Relaxed crystal structures

Hf3N4 (Fd-3m), relaxed in r2SCANh:
{"group": "Fd-3m", "origin": 2, "cell": {"a": 9.036}, "sites": [["Hf", "8a", 0.125, 0.125, 0.125], ["Hf", "16d", 0.5, 0.5, 0.5], ["N", "32e", 0.2578, 0.2578, 0.2578]]}

Hf3N4 (Pnma), relaxed in r2SCAN:
{"group": "Pnma", "cell": {"a": 9.711, "b": 3.199, "c": 10.996}, "sites": [["Hf", "4c", 0.2098, 0.25, 0.1634], ["Hf", "4c", 0.4786, 0.25, 0.8745], ["Hf", "4c", 0.0915, 0.25, 0.8958], ["N", "4c", 0.3982, 0.25, 0.0526], ["N", "4c", 0.9905, 0.25, 0.2217], ["N", "4c", 0.774, 0.25, 0.712], ["N", "4c", 0.8728, 0.25, 0.9705]]}

HfTaN3 (R3c), relaxed in r2SCAN:
{"group": "R3c", "cell": {"a": 5.371, "c": 14.431}, "sites": [["Ta", "6a", 0, 0, 0], ["Hf", "6a", 0, 0, 0.2839], ["N", "18b", 0.0425, 0.3523, 0.0593]]}
